Relaxed surfaces of CuNa2SbS4 (I-4)

Miller indices refer to the conventional cell with roughly a = 6.5 Å, c = 9.4 Å. A slab's termination, or an adsorbate's site, needn't be the most stable one. Unless it was free, the lattice is the bulk crystal's, which may come from another functional.

A (101) slab (6 Cu, 12 Na, 24 S and 6 Sb atoms), relaxed in r2SCAN with the first 22 atoms held:
48
Lattice="6.3867 0 0 0 11.443 0 0 0 30.7182" pbc="T T F"
S 1.577 0.588 11.786
S 4.771 6.309 11.786
Na 0 4.126 12.709
Na 3.193 9.848 12.709
S 4.402 2.149 13.327
S 1.209 7.871 13.327
Na 0 0.375 14.034
Na 3.193 6.096 14.034
S 1.616 4.094 15.079
S 4.809 9.816 15.079
Sb 3.193 2.344 15.359
Sb 0 8.066 15.359
S 1.984 0.388 15.944
S 5.178 6.11 15.944
Cu 0 4.314 16.684
Cu 3.193 10.035 16.684
S 4.771 2.745 17.086
S 1.577 8.466 17.086
Na 0 0.562 18.009
Na 3.193 6.283 18.009
S 1.209 4.306 18.626
S 4.402 10.027 18.626
S 1.211 0.239 8.016
S 3.957 5.377 8.001
Na 2.793 2.624 8.312
Na 2.994 9.749 8.81
Na 6.28 5.196 9.324
S 1.518 7.606 9.772
S 4.984 2.197 9.929
Sb 0.022 0.31 10.024
Sb 3.109 5.885 10.101
S 5.153 9.783 10.559
S 1.901 3.945 10.745
Cu 3.215 2.139 11.386
Cu 6.333 7.99 11.407
Na 3.141 2.475 19.231
Na 6.374 8.243 19.345
S 1.619 0.464 20.419
S 4.878 6.267 20.497
Sb 0.028 4.451 20.685
Sb 3.187 10.075 20.689
S 5.133 2.5 21.139
S 1.897 8.184 21.274
Cu 6.037 0.475 21.36
Cu 2.886 6.223 21.423
S 1.714 4.566 22.336
S 4.576 10.696 22.482
Na 2.857 1.867 22.601

A (100) slab (4 Cu, 8 Na, 16 S and 4 Sb atoms), relaxed in r2SCAN with the first 12 atoms held:
32
Lattice="6.3867 0 0 0 9.4948 0 0 0 27.5546" pbc="T T F"
Cu 0 0 12.181
Na 3.193 2.374 12.181
Na 0 4.747 12.181
Sb 3.193 7.121 12.181
S 4.771 8.417 13.39
S 1.209 1.078 13.797
S 1.984 5.825 13.758
S 4.809 3.67 14.165
Na 3.193 0 15.374
Sb 0 2.374 15.374
Cu 3.193 4.747 15.374
Na 0 7.121 15.374
S 0.722 0.588 7.542
S 4.6 3.411 7.73
Na 3.056 1.134 8.739
Sb 6.259 2.246 8.916
Na 6.057 8.048 9.312
Cu 3.46 4.324 9.399
S 1.494 3.595 10.106
S 4.468 5.903 10.543
S 5.086 1.059 10.624
S 1.773 8.61 11
S 1.42 3.863 16.555
S 4.495 5.807 16.93
S 5.112 1.155 17.012
S 1.699 8.342 17.449
Na 3.523 3.3 18.242
Cu 6.12 9.071 18.155
Sb 3.322 6.993 18.639
Na 0.137 5.881 18.815
S 4.98 8.158 19.824
S 2.471 5.335 20.013

A (101) slab (3 Cu, 6 Na, 12 S and 3 Sb atoms), relaxed in r2SCAN with the first 10 atoms held:
24
Lattice="6.3867 0 0 -3.1934 5.7215 0 0 0 30.1005" pbc="T T F"
Na 3.193 1.97 12.092
S -1.984 5.714 12.709
Na 0 3.939 13.417
S 4.809 1.937 14.462
Sb 0 0.187 14.741
S 1.984 3.953 15.327
Cu 3.193 2.157 16.066
S 1.577 0.588 16.468
Na 0 4.126 17.391
S 4.402 2.149 18.009
S 1.158 3.713 7.476
Na 3.275 2.04 8.097
S 1.814 0.021 9.339
Sb 0.113 3.9 9.496
S 5.215 1.992 10.148
Cu 0.039 0.118 10.704
S 1.67 4.254 11.278
Na 6.247 0.066 18.429
S 1.536 4.053 19.969
Sb 3.123 2.172 20.056
S 1.769 0.209 20.521
Cu -0.469 3.944 20.847
Na 5.825 0.02 21.928
S 4.603 2.528 21.941

A (301) slab (5 Cu, 10 Na, 20 S and 5 Sb atoms), relaxed in r2SCAN with the first 17 atoms held:
40
Lattice="6.3867 0 0 -3.1934 14.5958 0 0 0 26.4152" pbc="T T F"
Sb 0 12.28 11.31
S 4.402 6.029 11.565
Cu 0 0 11.829
Na 3.193 2.316 12.349
S 1.616 8.478 12.491
S -1.209 10.67 12.565
S 1.577 13.28 12.773
Na 0 4.632 12.868
Sb 3.193 6.949 13.387
S 1.209 0.698 13.642
Cu 0 9.265 13.907
Na 3.193 11.581 14.426
S 4.809 3.147 14.568
S 1.984 5.339 14.643
S -1.616 7.949 14.851
Na 0 13.897 14.945
Sb 0 1.618 15.465
S 0.64 1.598 7.424
S 4.415 4.255 8.162
Na 2.944 1.636 8.797
Na 2.718 13.79 8.824
Sb -0.257 2.94 9.079
S 1.125 11.443 9.425
Cu 3.376 4.832 10.029
S -1.456 13.954 10.437
S 1.312 4.202 10.471
Na 0.389 7.005 10.497
S 5.069 1.405 10.56
Na 2.998 10.392 11.037
Cu 2.872 3.5 15.522
S 1.412 9.821 15.616
Na 0.46 7.065 16.468
S -1.404 12.163 16.629
S 1.99 14.553 16.652
S 1.516 2.578 16.957
Na 3.46 9.594 17.507
Sb 0.246 10.656 17.54
Cu 3.042 12.83 17.475
S -0.599 8.732 18.525
S 1.913 11.556 18.911

A (001) slab (6 Cu, 12 Na, 24 S and 6 Sb atoms), relaxed in r2SCAN with the first 20 atoms held:
48
Lattice="9.0322 0 0 0 9.0322 0 0 0 29.0622" pbc="T T F"
Na 0 0 12.157
Cu 4.516 0 12.157
Cu 0 4.516 12.157
Na 4.516 4.516 12.157
S 2.518 0.288 13.235
S 1.998 4.228 13.235
S 7.034 4.804 13.235
S 6.514 8.744 13.235
Sb 2.258 2.258 14.531
Na 6.774 2.258 14.531
Na 2.258 6.774 14.531
Sb 6.774 6.774 14.531
S 0.288 1.998 15.827
S 4.228 2.518 15.827
S 4.804 6.514 15.827
S 8.744 7.034 15.827
Cu 0 0 16.905
Na 4.516 0 16.905
Na 0 4.516 16.905
Cu 4.516 4.516 16.905
Na 4.516 0 7.606
S 6.534 4.074 8.317
S 2.498 4.958 8.317
Cu 0 0 8.493
S 6.944 0.168 8.626
S 2.088 8.864 8.626
Sb 6.743 2.329 9.761
Sb 2.289 6.703 9.761
Na 2.163 2.652 9.932
Na 6.869 6.381 9.932
S 4.761 1.989 11.032
S 4.272 7.043 11.032
S 8.655 2.492 11.165
S 0.377 6.54 11.165
S 7.021 0.397 17.84
S 2.011 8.636 17.84
S 6.491 4.286 18.116
S 2.542 4.746 18.116
Na 2.223 2.013 19.199
Na 6.809 7.019 19.199
Sb 6.761 2.227 19.321
Sb 2.271 6.806 19.321
Na 4.516 4.516 20.314
Cu 0 4.516 20.526
S 4.854 1.881 20.579
S 8.756 2.415 20.619
S 0.276 6.618 20.619
S 4.178 7.151 20.579
